Relaxed structures: Pm-3m BaSnO3(100) on Fm-3m NaBr(100)

1 cell of BaSnO3(100) on 1 of NaBr(100), with [001] along [011]; the film is strained by +1.0% and +1.0% in the plane and −0.4% along its normal. The learned potential PET-MAD placed the film on the substrate, for up to three pairs of terminations. DFT then relaxed up to 6 Å on each side of the interface, with the rest of the substrate held and the rest of the film rigid, and the same atoms of each slab alone.

The interface (5 Ba, 7 Br, 7 Na, 15 O and 5 Sn atoms), relaxed in r2SCAN+rVV10:
39
Lattice="4.165 0 0 0 4.165 0 0 0 53.76" pbc="T T F"
Br 2.084 2.077 7.455
Na 0.003 4.162 7.584
Na 2.091 2.085 10.446
Br 0 4.162 10.483
Na 0 0 13.416
Br 2.083 2.083 13.416
Br 0 0 16.361
Na 2.083 2.083 16.361
Na 0 0 19.306
Br 2.083 2.083 19.306
Na 2.072 2.084 22.19
Br 4.152 0.002 22.308
Br 2.022 2.081 25.2
Na 4.104 4.163 26.195
O 4.105 2.082 27.848
O 2.022 4.164 27.848
Sn 2.022 2.081 27.87
O 2.022 2.081 29.901
Ba 4.104 4.164 29.892
Sn 2.021 2.081 31.95
O 4.104 2.081 31.944
O 2.021 4.164 31.944
O 2.021 2.081 33.993
Ba 4.104 4.164 33.993
Sn 2.021 2.081 36.047
O 4.104 2.081 36.047
O 2.021 4.164 36.047
O 2.021 2.081 38.101
Ba 4.104 4.164 38.101
Sn 2.021 2.081 40.155
O 4.104 2.081 40.155
O 2.021 4.164 40.155
O 2.02 2.082 42.207
Ba 4.101 4.161 42.174
O 4.104 2.08 44.243
O 2.022 4.162 44.243
Sn 2.02 2.079 44.266
Ba 4.105 4.162 46.154
O 2.018 2.08 46.294

The strained slab of Pm-3m BaSnO3(100) alone (5 Ba, 15 O and 5 Sn atoms), relaxed in r2SCAN+rVV10:
25
Lattice="4.165 0 0 0 4.165 0 0 0 32" pbc="T T F"
O 2.017 0 6.802
Sn 2.017 2.082 6.806
O 4.1 2.082 6.802
Ba 4.099 0 8.77
O 2.017 2.083 8.815
O 2.017 0 10.859
Sn 2.017 2.083 10.867
O 4.1 2.083 10.859
Ba 4.099 0.001 12.909
O 2.017 2.083 12.909
O 2.017 0.001 14.963
Sn 2.017 2.083 14.963
O 4.099 2.083 14.963
Ba 4.099 0.001 17.017
O 2.017 2.083 17.017
O 2.017 0.001 19.07
Sn 2.017 2.083 19.07
O 4.099 2.083 19.07
O 2.016 2.084 21.122
Ba 4.096 4.162 21.09
Sn 2.016 2.081 23.181
O 4.099 2.082 23.159
O 2.018 4.164 23.159
Ba 4.101 4.164 25.069
O 2.014 2.082 25.21

The interface (5 Ba, 7 Br, 7 Na, 15 O and 5 Sn atoms), relaxed in r2SCAN+rVV10:
39
Lattice="4.165 0 0 0 4.165 0 0 0 53.76" pbc="T T F"
Br 2.084 2.077 7.377
Na 0.003 4.162 7.507
Na 2.091 2.085 10.368
Br 0 4.162 10.406
Na 0 0 13.338
Br 2.083 2.083 13.338
Br 0 0 16.283
Na 2.083 2.083 16.283
Na 0 0 19.229
Br 2.083 2.083 19.229
Na 2.089 2.064 22.12
Br 0.007 4.146 22.22
Br 2.097 2.047 25.011
Na 0.016 4.126 25.481
O 0.02 4.118 27.951
Ba 2.103 2.035 28.174
O 0.021 2.035 30.046
Sn 0.021 4.117 29.999
O 2.103 4.117 30.046
Ba 2.104 2.034 32.098
O 0.021 4.117 32.065
O 0.021 2.034 34.113
Sn 0.021 4.117 34.113
O 2.104 4.117 34.113
Ba 2.104 2.034 36.167
O 0.021 4.117 36.167
O 0.021 2.034 38.221
Sn 0.021 4.117 38.221
O 2.104 4.117 38.221
Ba 2.104 2.034 40.275
O 0.021 4.117 40.275
O 0.024 2.034 42.322
Sn 0.022 4.116 42.318
O 2.104 4.115 42.323
Ba 2.102 2.031 44.422
O 0.021 4.115 44.367
O 0.024 2.032 46.389
Sn 0.019 4.115 46.382
O 2.102 4.114 46.388

The strained slab of Pm-3m BaSnO3(100) alone (5 Ba, 15 O and 5 Sn atoms), relaxed in r2SCAN+rVV10:
25
Lattice="4.165 0 0 0 4.165 0 0 0 32" pbc="T T F"
O 0.025 4.112 6.794
Ba 2.107 2.029 6.942
Sn 0.025 4.112 8.819
O 0.025 2.029 8.851
O 2.107 4.112 8.851
Ba 2.107 2.03 10.909
O 0.025 4.112 10.886
O 0.025 2.03 12.932
Sn 0.025 4.113 12.932
O 2.107 4.113 12.932
Ba 2.107 2.03 14.986
O 0.025 4.113 14.986
O 0.025 2.03 17.04
Sn 0.025 4.113 17.04
O 2.107 4.113 17.04
Ba 2.107 2.03 19.094
O 0.025 4.113 19.094
O 0.027 2.03 21.141
Sn 0.026 4.112 21.137
O 2.108 4.112 21.142
Ba 2.106 2.027 23.242
O 0.025 4.112 23.187
O 0.028 2.028 25.209
Sn 0.023 4.111 25.202
O 2.106 4.11 25.208
